Relaxed structures from a DFT study of interstitial H in amorphous In-Ga oxide (In:Ga = 1:5)

They can include metastable forms and reference structures, such as a clean host or a free molecule. Learned potentials proposed many of the starting structures, and made any amorphous part.

A periodic cell (Ga60HIn12O108, charge +1), relaxed in r2SCAN:
181
Lattice="12.9607 0 0 0 12.9607 0 0 0 12.9607" pbc="T T T"
O 4.947 11.774 0.146
O 12.896 2.205 0.247
O 3.491 4.896 0.206
Ga 5.478 0.864 0.343
Ga 11.985 3.834 0.389
O 10.636 9.819 0.55
Ga 4.56 6.316 0.774
O 0.634 4.897 0.858
O 7.844 10.697 0.87
Ga 3.095 12.222 0.916
Ga 8.559 12.603 0.946
O 10.787 6.78 1.033
O 5.242 2.79 1.065
Ga 9.361 2.909 1.144
O 7.919 7.349 1.136
O 3.464 7.721 1.12
Ga 11.556 11.627 1.175
O 7.905 4.006 1.308
O 1.034 7.908 1.33
O 5.589 9.31 1.313
In 12.08 8.492 1.465
O 2.623 10.496 1.649
Ga 6.144 11.129 1.578
O 4.251 0.513 1.726
O 2.265 2.603 1.65
O 8.957 1.319 1.89
Ga 0.587 1.476 1.861
O 10.729 4.033 1.854
O 5.916 5.658 1.865
O 6.872 12.913 1.851
O 1.615 12.854 1.952
O 11.971 0.372 2.121
O 12.642 10.467 2.087
O 9.9 11.726 2.185
Ga 6.214 3.851 2.281
Ga 1.504 4.152 2.284
Ga 4.073 9.476 2.301
In 9.29 9.693 2.283
Ga 3.81 2.162 2.47
Ga 10.318 5.759 2.478
Ga 1.182 11.226 2.723
Ga 2.039 7.32 2.767
Ga 7.302 7.165 2.889
O 2.536 5.51 3.002
O 4.975 11.074 3.046
O 0.279 2.988 3.106
O 10.879 8.484 3.211
Ga 7.541 1.033 3.285
O 7.71 9.011 3.365
O 4.547 3.617 3.484
O 8.791 6.083 3.546
O 3.345 8.431 3.584
In 10.713 0.044 3.72
O 6.953 2.789 3.661
O 11.645 5.727 3.753
O 3.484 1.166 4.076
O 0.771 7.525 4.107
Ga 4.595 12.557 4.118
O 5.993 7.145 4.196
O 8.91 0.697 4.436
In 11.872 3.675 4.462
Ga 3.687 4.995 4.451
Ga 11.799 7.473 4.524
O 0.814 11.316 4.513
O 6.257 0.295 4.647
O 9.881 3.789 5.021
O 11.47 1.508 5.123
Ga 7.146 9.43 5.075
O 10.86 11.446 5.18
Ga 6.059 3.072 5.282
Ga 9.466 5.551 5.281
Ga 4.117 8.201 5.26
O 2.487 3.888 5.482
O 3.766 11.758 5.507
Ga 3.132 2.147 5.592
O 5.429 4.836 5.602
O 3.464 6.462 5.594
Ga 12.396 10.517 5.561
O 7.928 10.972 5.643
O 5.408 9.448 5.689
H 12.125 1.169 5.753
Ga 6.666 6.56 5.782
Ga 1.346 7.878 5.858
O 12.48 8.714 5.894
In 9.301 1.954 6.038
O 10.649 6.805 5.95
O 7.906 8.011 6
In 1.886 12.118 6.193
Ga 7.038 12.526 6.181
O 2.721 8.974 6.297
O 4.805 2.22 6.401
O 12.644 3.895 6.383
O 8.016 5.484 6.461
O 7.401 2.761 6.579
Ga 9.597 11.501 6.595
O 2.049 1.172 6.65
O 0.668 6.438 6.786
Ga 1.364 4.696 6.884
O 8.605 0.101 7.002
O 0.234 11.139 7.104
Ga 4.459 5.563 7.17
O 5.566 7.042 7.215
In 4.365 10.604 7.189
O 9.859 9.733 7.322
Ga 8.754 8.316 7.565
O 5.85 12.166 7.574
O 10.306 2.46 7.728
Ga 7.468 4.228 7.691
In 11.784 7.142 7.704
Ga 12.134 2.88 7.852
O 12.814 1.14 7.971
O 2.919 5.131 8.005
O 2.653 11.437 8.083
O 10.797 11.895 8.12
Ga 5.046 2.569 8.225
O 5.686 4.332 8.265
Ga 1.68 1.612 8.437
O 1.051 3.491 8.451
O 9.687 7.112 8.63
Ga 1.178 10.43 8.556
O 7.464 9.044 8.714
Ga 5.909 7.962 8.819
O 12.18 8.942 8.822
Ga 10.889 10.2 8.807
O 4.733 9.448 8.874
O 3.394 2.396 8.964
Ga 12.104 12.807 9.017
O 8.625 4.323 9.125
O 1.782 8.852 9.298
Ga 6.135 12.71 9.305
O 6.14 1.624 9.389
Ga 9.813 2.88 9.447
O 12.59 6.28 9.448
Ga 2.688 4.083 9.534
O 11.572 3.426 9.62
O 6.901 6.485 9.7
O 4.43 7.064 9.741
Ga 8.684 6.099 9.785
Ga 3.456 8.602 9.948
O 0.146 11.403 9.852
O 7.735 11.965 9.958
O 1.62 0.803 10.063
Ga 7.858 10.053 10.24
O 10.956 0.599 10.259
Ga 12.697 4.68 10.279
O 4.607 12.284 10.316
O 8.672 1.801 10.354
O 9.905 10.504 10.364
In 0.246 8.03 10.518
Ga 5.422 5.719 10.575
Ga 9.194 12.928 10.623
O 4.132 4.407 10.676
Ga 3.191 0.517 10.874
O 1.438 4.335 10.93
Ga 6.998 2.279 10.995
O 6.248 9.902 11.217
O 8.497 8.698 11.477
Ga 4.707 10.837 11.507
O 6.412 3.949 11.642
O 9.077 5.816 11.572
O 11.35 7.963 11.558
O 3.514 9.407 11.639
Ga 0.784 11.374 11.634
O 1.794 7.068 11.719
Ga 10.171 9.357 11.799
O 11.89 5.05 11.919
O 4.162 1.658 11.982
O 0.758 9.579 12.059
O 2.432 12.176 12.108
In 11.435 1.054 12.248
Ga 10.7 6.387 12.214
O 6.948 0.98 12.266
Ga 4.51 3.478 12.308
O 5.769 6.627 12.28
Ga 1.802 5.368 12.434
O 9.625 12.73 12.428
O 10.369 2.824 12.573
O 12.377 12.161 12.574
In 6.892 8.688 12.81
Ga 2.173 8.559 12.855
In 7.492 5.523 12.959

A periodic cell (Ga60HIn12O108, charge +1), relaxed in HSE06:
181
Lattice="12.9607 0 0 0 12.9607 0 0 0 12.9607" pbc="T T T"
In 7.472 5.518 0.01
O 4.939 11.779 0.149
O 3.48 4.897 0.178
Ga 5.466 0.878 0.33
O 12.872 2.188 0.251
Ga 11.971 3.82 0.372
O 10.643 9.818 0.566
O 0.627 4.879 0.829
Ga 4.547 6.309 0.768
O 7.851 10.712 0.912
Ga 3.085 12.23 0.922
O 5.225 2.784 1.048
O 10.8 6.794 1.033
Ga 8.564 12.602 0.964
Ga 9.35 2.911 1.136
O 7.897 7.331 1.14
O 3.462 7.724 1.101
Ga 11.573 11.634 1.198
O 7.887 3.993 1.295
O 1.034 7.919 1.337
O 5.586 9.334 1.313
In 12.086 8.501 1.476
Ga 6.14 11.152 1.577
O 4.239 0.522 1.705
O 2.244 2.6 1.671
O 2.629 10.521 1.681
O 10.713 4.048 1.819
O 5.893 5.63 1.835
O 6.869 12.93 1.85
O 8.95 1.324 1.885
Ga 0.574 1.481 1.867
O 1.607 12.864 1.958
O 12.655 10.471 2.096
O 11.978 0.362 2.153
O 9.916 11.734 2.197
Ga 6.189 3.84 2.266
Ga 1.482 4.157 2.271
Ga 4.075 9.493 2.303
In 9.311 9.718 2.3
Ga 3.796 2.156 2.464
Ga 10.349 5.761 2.471
Ga 1.185 11.243 2.737
Ga 2.035 7.325 2.77
Ga 7.361 7.176 2.908
O 2.508 5.511 2.998
O 4.98 11.089 3.048
O 0.251 3.005 3.094
O 10.89 8.488 3.211
Ga 7.547 1.039 3.284
O 7.756 9.011 3.384
O 4.522 3.622 3.452
O 8.833 6.085 3.542
O 3.361 8.42 3.568
In 10.721 0.042 3.74
O 6.919 2.778 3.651
O 11.658 5.722 3.756
O 3.512 1.161 4.079
O 0.77 7.528 4.111
Ga 4.618 12.556 4.136
O 6.044 7.128 4.18
O 8.929 0.726 4.425
Ga 3.676 4.984 4.433
In 11.884 3.679 4.479
Ga 11.8 7.474 4.525
O 0.828 11.327 4.525
O 6.283 0.277 4.655
O 9.901 3.788 5.027
O 11.487 1.504 5.127
Ga 7.151 9.418 5.084
O 10.873 11.443 5.188
Ga 6.075 3.071 5.289
Ga 9.481 5.548 5.277
Ga 4.091 8.204 5.259
O 2.496 3.882 5.486
O 3.783 11.753 5.516
Ga 3.143 2.142 5.592
O 5.43 4.821 5.584
O 3.491 6.452 5.573
Ga 12.415 10.528 5.571
O 5.405 9.425 5.685
O 7.931 10.958 5.654
H 12.13 1.165 5.762
Ga 6.668 6.559 5.782
Ga 1.32 7.884 5.864
O 12.476 8.725 5.885
In 9.312 1.958 6.036
O 10.669 6.792 5.953
O 7.898 8.011 6.027
In 1.909 12.116 6.196
Ga 7.057 12.516 6.189
O 2.705 8.961 6.286
O 4.819 2.211 6.392
O 12.652 3.892 6.384
O 8.017 5.473 6.432
O 2.055 1.165 6.643
O 7.42 2.762 6.57
Ga 9.61 11.489 6.6
O 0.66 6.439 6.789
Ga 1.367 4.699 6.882
O 8.631 0.094 6.98
Ga 4.464 5.543 7.143
O 0.267 11.139 7.105
O 5.571 7.017 7.218
In 4.393 10.608 7.186
O 9.841 9.733 7.343
Ga 8.74 8.32 7.591
O 5.874 12.154 7.584
O 10.313 2.455 7.722
Ga 7.471 4.233 7.675
In 11.774 7.133 7.712
Ga 12.142 2.878 7.852
O 12.819 1.143 7.989
O 2.922 5.143 7.99
O 2.682 11.432 8.071
O 10.826 11.873 8.113
Ga 5.051 2.563 8.214
O 5.691 4.316 8.231
Ga 1.69 1.619 8.43
O 1.056 3.492 8.437
O 9.667 7.097 8.63
Ga 1.202 10.46 8.568
Ga 5.901 7.948 8.816
O 12.161 8.923 8.823
O 7.459 9.028 8.752
Ga 10.883 10.188 8.817
O 3.394 2.423 8.931
O 4.734 9.439 8.853
Ga 12.097 12.81 9.024
O 8.626 4.329 9.108
O 1.772 8.874 9.307
Ga 6.132 12.701 9.318
O 6.131 1.614 9.384
Ga 9.809 2.89 9.429
O 12.581 6.287 9.448
Ga 2.69 4.095 9.516
O 11.566 3.44 9.602
O 6.885 6.467 9.698
Ga 8.667 6.092 9.793
O 4.424 7.086 9.755
Ga 3.452 8.623 9.936
O 0.158 11.417 9.858
O 1.651 0.799 10.043
O 7.734 11.964 9.971
O 10.94 0.585 10.266
O 8.664 1.823 10.345
Ga 12.683 4.69 10.277
Ga 7.859 10.05 10.265
O 4.609 12.271 10.328
O 9.9 10.477 10.368
In 0.234 8.036 10.511
Ga 5.403 5.741 10.589
Ga 9.166 12.959 10.642
O 4.13 4.416 10.662
Ga 3.192 0.5 10.885
O 1.431 4.348 10.903
Ga 6.984 2.283 10.986
O 6.25 9.9 11.242
O 8.491 8.721 11.523
Ga 4.711 10.831 11.525
O 6.397 3.942 11.642
O 9.058 5.833 11.584
O 11.343 7.961 11.556
O 3.502 9.417 11.628
Ga 0.775 11.37 11.646
O 1.763 7.064 11.718
Ga 10.174 9.355 11.816
O 11.859 5.038 11.909
O 4.155 1.663 11.967
O 0.759 9.575 12.055
O 2.416 12.181 12.12
O 6.927 0.981 12.244
In 11.42 1.041 12.245
Ga 10.691 6.391 12.219
Ga 4.508 3.48 12.291
O 5.766 6.626 12.283
Ga 1.794 5.361 12.415
O 9.607 12.741 12.433
O 10.363 2.8 12.575
O 12.365 12.159 12.584
Ga 2.167 8.542 12.844
In 6.888 8.688 12.834

A periodic cell (Ga60HIn12O108, charge +1), relaxed in r2SCAN:
181
Lattice="12.9607 0 0 0 12.9607 0 0 0 12.9607" pbc="T T T"
O 4.925 11.802 0.131
O 12.875 2.265 0.23
Ga 5.502 0.977 0.347
O 3.294 4.988 0.27
Ga 11.951 3.89 0.421
O 10.606 9.847 0.532
Ga 4.529 6.309 0.773
O 7.861 10.789 0.927
Ga 3.117 12.261 0.9
O 5.22 2.902 0.962
O 0.551 4.953 0.994
O 10.814 6.793 0.998
Ga 8.602 12.644 1.006
O 7.897 7.297 1.132
O 3.475 7.768 1.109
Ga 11.567 11.795 1.157
Ga 9.348 2.957 1.264
O 7.869 4.044 1.348
O 1.032 7.924 1.34
O 5.604 9.37 1.312
In 12.082 8.565 1.418
O 2.327 2.66 1.549
O 2.626 10.539 1.641
Ga 6.138 11.194 1.568
O 4.279 0.569 1.719
O 6.846 0.047 1.808
Ga 0.574 1.512 1.82
O 1.645 12.918 1.93
O 8.957 1.359 1.974
O 10.741 4.052 1.995
O 5.811 5.692 1.974
O 12.655 10.556 1.981
O 12.01 0.429 2.21
O 9.95 11.796 2.211
Ga 6.162 3.885 2.272
Ga 1.555 4.171 2.291
Ga 4.066 9.493 2.272
In 9.314 9.765 2.299
Ga 10.317 5.849 2.48
Ga 3.735 2.112 2.551
Ga 1.175 11.288 2.685
Ga 2.047 7.337 2.773
Ga 7.267 7.157 2.881
O 2.563 5.529 3.032
O 4.953 11.115 3.048
O 0.376 2.963 3.111
O 10.92 8.526 3.196
Ga 7.512 1.045 3.306
O 7.734 9.005 3.343
O 4.492 3.557 3.513
O 8.782 6.127 3.547
O 3.346 8.468 3.58
O 6.907 2.802 3.657
O 11.652 5.782 3.742
In 10.754 0.125 3.815
O 3.404 1.099 4.126
O 0.806 7.524 4.128
O 5.978 7.21 4.229
Ga 4.576 12.521 4.201
In 11.803 3.684 4.286
O 8.859 0.645 4.465
Ga 3.678 5.003 4.483
Ga 11.825 7.5 4.521
O 0.808 11.335 4.48
O 6.228 0.286 4.682
O 9.854 3.836 5.021
Ga 7.155 9.421 5.047
O 10.858 11.416 5.149
O 11.407 1.597 5.225
Ga 4.14 8.214 5.237
Ga 6.04 3.093 5.291
Ga 9.446 5.589 5.279
Ga 12.397 10.495 5.518
Ga 3.128 2.158 5.621
O 2.542 3.909 5.575
O 5.395 4.857 5.598
O 3.435 6.5 5.607
O 7.925 10.966 5.636
O 3.736 11.775 5.634
O 5.413 9.485 5.661
Ga 6.647 6.575 5.799
O 10.642 6.828 5.938
Ga 1.395 7.833 5.877
O 12.507 8.705 5.896
In 9.242 1.981 6.012
O 7.892 8.013 6.002
O 12.77 3.765 6.199
In 1.822 12.169 6.171
Ga 7.043 12.513 6.205
O 2.743 8.989 6.322
O 4.809 2.209 6.408
O 7.993 5.497 6.461
O 7.38 2.786 6.591
Ga 9.597 11.483 6.567
O 2.031 1.202 6.689
O 0.651 6.408 6.798
Ga 12.048 2.23 6.888
O 8.611 0.087 7.025
Ga 1.315 4.66 6.952
O 0.296 11.075 7.058
Ga 4.431 5.592 7.187
O 5.545 7.06 7.226
In 4.397 10.541 7.213
O 9.837 9.7 7.292
Ga 8.72 8.308 7.575
O 5.848 12.133 7.606
O 10.394 2.464 7.673
Ga 7.5 4.244 7.721
In 11.761 7.065 7.698
O 12.862 1.06 8.022
O 10.865 11.804 8.024
O 2.905 5.208 8.064
Ga 5.035 2.592 8.227
O 2.576 11.329 8.203
O 5.7 4.35 8.285
Ga 1.632 1.761 8.464
O 0.994 3.592 8.583
O 9.716 7.155 8.635
Ga 0.966 10.21 8.558
O 7.437 9.05 8.721
O 12.238 8.946 8.775
Ga 10.838 10.136 8.786
H 2.525 12.099 8.823
O 3.361 2.511 8.932
Ga 5.923 7.91 8.869
O 4.692 9.374 8.885
O 8.802 4.323 9.027
Ga 12.076 12.727 9.008
O 1.779 8.721 9.291
Ga 6.141 12.723 9.33
O 6.112 1.635 9.383
Ga 9.983 2.839 9.41
O 12.488 6.124 9.441
Ga 2.755 4.18 9.609
O 6.977 6.466 9.665
O 1.857 0.494 9.76
Ga 8.76 6.059 9.769
O 4.498 6.98 9.826
O 0.12 11.347 9.856
Ga 3.453 8.492 9.979
O 7.703 11.947 10.013
Ga 12.748 4.414 10.128
O 10.877 0.419 10.216
O 11.592 3.015 10.224
O 8.696 1.823 10.266
Ga 7.843 10.027 10.264
O 9.875 10.421 10.334
O 4.607 12.238 10.312
In 0.225 7.904 10.496
Ga 5.569 5.578 10.606
Ga 9.105 0.011 10.682
O 4.209 4.307 10.813
Ga 3.212 0.447 10.916
Ga 7.054 2.408 10.917
O 1.486 4.305 10.991
O 6.223 9.853 11.231
O 6.764 4.167 11.37
O 9.192 5.832 11.544
O 11.361 7.971 11.521
O 8.462 8.686 11.519
Ga 4.701 10.8 11.525
O 3.483 9.39 11.628
O 1.759 7.086 11.723
Ga 0.709 11.366 11.668
Ga 10.145 9.321 11.809
O 12.102 5.098 11.917
In 11.428 1.289 12.017
O 3.996 1.634 12.057
O 0.712 9.573 12.067
O 2.382 12.164 12.112
O 6.88 1.1 12.165
Ga 10.819 6.352 12.174
O 5.787 6.58 12.321
Ga 4.054 3.436 12.49
Ga 1.565 5.423 12.471
O 12.364 12.33 12.542
O 9.608 12.876 12.465
O 10.324 2.953 12.69
In 6.838 8.61 12.816
In 7.589 5.499 12.893
Ga 2.148 8.588 12.859

A periodic cell (Ga60HIn12O108, charge +1), relaxed in HSE06:
181
Lattice="12.9607 0 0 0 12.9607 0 0 0 12.9607" pbc="T T T"
O 4.914 11.805 0.138
O 12.846 2.245 0.235
O 3.292 4.973 0.242
Ga 5.496 0.996 0.339
Ga 11.934 3.877 0.392
O 10.617 9.839 0.556
Ga 4.513 6.293 0.776
O 5.222 2.904 0.921
Ga 3.108 12.271 0.903
O 0.547 4.935 0.956
O 10.825 6.819 0.999
O 7.874 10.829 0.981
Ga 8.607 12.654 1.024
O 7.865 7.271 1.127
O 3.48 7.77 1.086
Ga 9.335 2.963 1.248
Ga 11.592 11.797 1.198
O 7.849 4.032 1.337
O 5.613 9.392 1.307
O 1.036 7.939 1.351
In 12.092 8.572 1.444
O 2.287 2.649 1.585
Ga 6.138 11.219 1.567
O 4.264 0.586 1.695
O 2.639 10.562 1.668
O 6.833 0.08 1.802
Ga 0.564 1.521 1.83
O 10.723 4.074 1.941
O 1.638 12.925 1.936
O 8.951 1.368 1.967
O 5.776 5.666 1.964
O 12.675 10.555 2.002
O 12.022 0.424 2.248
O 9.973 11.807 2.226
Ga 6.13 3.873 2.257
Ga 1.524 4.179 2.282
Ga 4.075 9.503 2.265
In 9.332 9.795 2.312
Ga 10.346 5.849 2.468
Ga 3.701 2.094 2.559
Ga 1.188 11.301 2.704
Ga 2.045 7.343 2.78
Ga 7.323 7.169 2.893
O 2.538 5.529 3.024
O 4.963 11.125 3.049
O 0.336 2.988 3.104
O 10.932 8.537 3.205
Ga 7.513 1.055 3.303
O 7.781 9.006 3.358
O 4.461 3.551 3.475
O 8.823 6.132 3.541
O 6.872 2.793 3.648
O 3.366 8.457 3.56
O 11.664 5.777 3.74
In 10.763 0.13 3.84
O 3.424 1.082 4.136
O 0.805 7.527 4.132
O 6.034 7.205 4.217
Ga 4.597 12.512 4.22
In 11.816 3.696 4.32
O 8.871 0.672 4.452
Ga 3.672 4.987 4.458
Ga 11.824 7.499 4.522
O 0.825 11.342 4.496
O 6.249 0.267 4.692
O 9.871 3.838 5.02
Ga 7.162 9.406 5.053
O 11.41 1.599 5.243
Ga 4.117 8.217 5.235
O 10.872 11.423 5.164
Ga 6.056 3.09 5.298
Ga 9.46 5.589 5.273
Ga 12.413 10.507 5.528
Ga 3.136 2.15 5.623
O 2.548 3.9 5.57
O 5.397 4.84 5.571
O 3.468 6.486 5.58
O 7.929 10.949 5.648
O 3.749 11.764 5.646
O 5.412 9.462 5.661
Ga 6.655 6.578 5.799
O 10.666 6.812 5.941
Ga 1.366 7.844 5.881
O 12.505 8.716 5.887
In 9.254 1.981 6.008
O 7.891 8.015 6.031
O 12.778 3.758 6.21
In 1.842 12.16 6.182
Ga 7.061 12.499 6.212
O 2.73 8.973 6.308
O 4.819 2.202 6.399
O 7.995 5.485 6.432
O 7.399 2.785 6.579
Ga 9.609 11.472 6.575
O 2.028 1.192 6.677
O 0.647 6.41 6.799
Ga 12.047 2.231 6.904
Ga 1.323 4.664 6.948
O 8.633 0.079 7.004
O 0.318 11.075 7.063
Ga 4.437 5.573 7.15
O 5.554 7.034 7.229
In 4.42 10.543 7.212
O 9.829 9.704 7.319
Ga 8.713 8.316 7.603
O 5.869 12.12 7.614
O 10.387 2.466 7.67
Ga 7.505 4.246 7.704
In 11.757 7.065 7.706
O 12.862 1.07 8.043
O 2.914 5.215 8.043
O 10.882 11.794 8.034
Ga 5.039 2.587 8.216
O 5.707 4.335 8.248
O 2.59 11.324 8.202
Ga 1.643 1.76 8.453
O 1.009 3.593 8.57
O 9.705 7.139 8.631
Ga 0.97 10.229 8.575
O 12.236 8.947 8.777
O 7.436 9.034 8.76
Ga 10.84 10.134 8.805
H 2.534 12.104 8.809
O 3.362 2.53 8.902
Ga 5.917 7.898 8.864
O 4.691 9.363 8.86
O 8.793 4.326 9.019
Ga 12.067 12.737 9.022
O 1.772 8.738 9.307
Ga 6.14 12.715 9.34
O 6.104 1.625 9.372
Ga 9.976 2.849 9.405
O 12.49 6.137 9.436
Ga 2.747 4.186 9.581
O 1.91 0.475 9.716
O 6.968 6.456 9.665
Ga 8.749 6.051 9.775
O 4.5 7.002 9.842
O 0.123 11.363 9.869
Ga 3.454 8.511 9.97
O 7.703 11.944 10.024
Ga 12.735 4.428 10.124
O 10.87 0.419 10.234
O 11.584 3.037 10.195
O 8.685 1.832 10.251
Ga 7.841 10.025 10.293
O 9.872 10.399 10.344
O 4.615 12.224 10.325
In 0.216 7.908 10.495
Ga 5.56 5.591 10.61
Ga 9.085 0.032 10.691
O 4.203 4.32 10.784
Ga 3.217 0.43 10.917
Ga 7.043 2.409 10.902
O 1.476 4.322 10.963
O 6.217 9.844 11.249
O 6.746 4.162 11.367
O 11.347 7.973 11.505
Ga 4.704 10.796 11.544
O 9.171 5.852 11.555
O 8.452 8.722 11.575
O 3.474 9.399 11.62
O 1.73 7.082 11.726
Ga 0.701 11.361 11.683
Ga 10.146 9.324 11.833
O 12.061 5.093 11.907
In 11.402 1.254 12.046
O 3.984 1.642 12.036
O 6.855 1.097 12.136
O 0.715 9.571 12.067
O 2.364 12.177 12.12
Ga 10.805 6.365 12.18
O 5.78 6.569 12.325
Ga 4.08 3.441 12.449
Ga 1.573 5.411 12.454
O 9.586 12.886 12.466
O 12.35 12.313 12.564
O 10.312 2.922 12.677
Ga 2.143 8.571 12.849
In 6.804 8.575 12.817
In 7.57 5.482 12.895

A periodic cell (Ga60HIn12O108, charge +1), relaxed in r2SCAN:
181
Lattice="12.9607 0 0 0 12.9607 0 0 0 12.9607" pbc="T T T"
O 4.929 11.828 0.126
O 12.886 2.276 0.236
O 3.294 4.99 0.275
Ga 5.505 0.983 0.362
Ga 11.956 3.897 0.423
O 10.61 9.852 0.53
Ga 4.534 6.306 0.772
O 7.871 10.797 0.929
Ga 3.129 12.27 0.918
O 5.238 2.904 0.963
O 0.556 4.96 0.997
O 10.819 6.806 1
Ga 8.612 12.651 1.007
O 7.887 7.305 1.121
O 3.481 7.767 1.099
Ga 11.57 11.807 1.163
Ga 9.36 2.957 1.263
O 1.038 7.927 1.345
O 5.601 9.384 1.3
O 7.881 4.046 1.351
In 12.093 8.579 1.418
O 2.343 2.664 1.553
Ga 6.149 11.201 1.561
O 2.634 10.554 1.663
O 6.855 0.053 1.812
O 4.295 0.569 1.756
Ga 0.575 1.519 1.823
O 1.653 12.933 1.932
O 8.968 1.362 1.98
O 10.748 4.061 1.995
O 5.819 5.688 1.971
O 12.664 10.569 1.988
O 12.018 0.433 2.219
O 9.957 11.795 2.219
Ga 6.174 3.879 2.276
Ga 1.564 4.174 2.287
Ga 4.074 9.505 2.279
In 9.317 9.762 2.288
Ga 10.328 5.859 2.482
Ga 3.726 2.104 2.582
Ga 1.179 11.308 2.7
Ga 2.058 7.332 2.77
Ga 7.271 7.147 2.874
O 2.576 5.525 3.032
O 4.973 11.118 3.046
O 0.386 2.968 3.112
O 10.933 8.53 3.197
Ga 7.526 1.043 3.313
O 7.744 8.992 3.338
O 4.505 3.547 3.518
O 8.79 6.131 3.55
O 3.369 8.45 3.568
O 6.92 2.799 3.666
O 11.662 5.792 3.745
In 10.769 0.115 3.826
O 0.826 7.522 4.135
O 3.397 1.094 4.16
O 5.982 7.181 4.234
Ga 4.592 12.522 4.202
In 11.811 3.691 4.282
O 8.871 0.638 4.472
Ga 3.687 4.983 4.483
Ga 11.846 7.512 4.523
O 0.829 11.371 4.497
O 6.24 0.287 4.698
O 9.866 3.843 5.024
Ga 7.2 9.421 5.045
O 11.414 1.606 5.217
Ga 4.197 8.16 5.198
O 10.898 11.42 5.174
Ga 6.058 3.08 5.305
Ga 9.466 5.597 5.285
Ga 12.445 10.51 5.548
O 2.543 3.898 5.573
O 5.416 4.841 5.609
O 3.452 6.473 5.606
O 5.449 9.46 5.618
O 7.955 10.967 5.634
O 3.752 11.751 5.62
Ga 3.14 2.158 5.657
Ga 6.672 6.563 5.805
O 10.664 6.838 5.941
Ga 1.431 7.827 5.879
O 12.539 8.714 5.904
In 9.256 1.98 6.011
O 7.914 8.005 6.005
O 12.781 3.768 6.196
In 1.866 12.208 6.19
Ga 7.057 12.501 6.222
O 2.81 8.952 6.303
O 4.823 2.212 6.432
O 8.014 5.49 6.472
O 7.398 2.777 6.6
Ga 9.627 11.486 6.58
O 2.089 1.205 6.772
O 0.681 6.412 6.811
Ga 12.053 2.234 6.88
O 8.63 0.079 7.037
Ga 1.326 4.656 6.956
O 0.399 11.058 7.072
Ga 4.452 5.575 7.188
O 5.558 7.051 7.223
In 4.409 10.458 7.156
O 9.841 9.707 7.31
Ga 8.729 8.311 7.587
O 5.845 12.096 7.604
O 10.404 2.466 7.674
Ga 7.512 4.234 7.73
In 11.782 7.079 7.701
O 12.868 1.033 7.976
O 10.934 11.79 8.015
O 2.936 5.153 8.065
O 2.667 11.303 8.228
Ga 5.025 2.587 8.254
O 5.713 4.339 8.305
Ga 1.587 1.764 8.533
O 0.992 3.606 8.587
O 9.727 7.157 8.638
Ga 1.015 10.226 8.598
O 7.437 9.05 8.726
O 12.252 8.957 8.788
Ga 10.849 10.139 8.802
Ga 5.932 7.895 8.871
O 4.702 9.357 8.885
O 3.362 2.448 8.993
O 8.816 4.321 9.032
H 3.098 11.753 8.976
Ga 12.108 12.737 9.032
O 1.794 8.712 9.301
Ga 6.097 12.716 9.326
O 6.113 1.623 9.39
Ga 9.99 2.834 9.412
O 12.49 6.13 9.445
Ga 2.762 4.149 9.626
O 6.987 6.461 9.666
Ga 8.772 6.058 9.77
O 4.505 6.958 9.823
O 0.168 11.362 9.87
Ga 3.469 8.473 9.986
O 7.673 11.963 10.021
O 1.571 0.792 10.07
Ga 12.755 4.418 10.129
O 10.876 0.417 10.209
O 11.601 3.014 10.224
O 8.7 1.823 10.266
Ga 7.817 10.048 10.262
O 9.867 10.442 10.335
O 4.478 12.259 10.254
In 0.221 7.91 10.504
Ga 5.578 5.556 10.601
Ga 9.1 0.011 10.688
O 4.218 4.285 10.827
Ga 7.058 2.401 10.922
Ga 3.098 0.519 10.951
O 1.489 4.313 10.995
O 6.193 9.897 11.232
O 6.781 4.165 11.365
O 9.194 5.843 11.548
O 11.344 7.982 11.51
O 8.439 8.713 11.516
Ga 4.655 10.838 11.522
O 3.479 9.39 11.626
O 1.76 7.089 11.723
Ga 0.712 11.372 11.69
Ga 10.129 9.333 11.808
O 12.103 5.106 11.918
In 11.465 1.304 11.989
O 3.989 1.626 12.094
O 0.707 9.573 12.081
O 2.4 12.133 12.126
O 6.878 1.095 12.168
Ga 10.822 6.362 12.176
O 5.787 6.575 12.315
Ga 4.048 3.429 12.514
Ga 1.568 5.428 12.473
O 12.366 12.339 12.549
O 9.616 12.88 12.465
O 10.339 2.95 12.69
In 6.808 8.608 12.796
In 7.593 5.499 12.895
Ga 2.151 8.585 12.859
